Relaxed crystal structures

Mg2GaSbN4 (Pc), relaxed in r2SCAN:
{"group": "Pn", "cell": {"a": 6.745, "b": 5.724, "c": 5.338, "beta": 89.98}, "sites": [["Mg", "2a", 0.25, 0.1627, 0], ["Mg", "2a", 0.0018, 0.3307, 0.4996], ["Ga", "2a", 0.7516, 0.1716, -0.0048], ["Sb", "2a", -0.0001, 0.6712, -0.0054], ["N", "2a", 0.9898, 0.3389, 0.1057], ["N", "2a", 0.012, 0.6798, 0.6206], ["N", "2a", 0.2596, 0.1536, 0.6062], ["N", "2a", 0.7422, 0.1786, 0.6296]]}
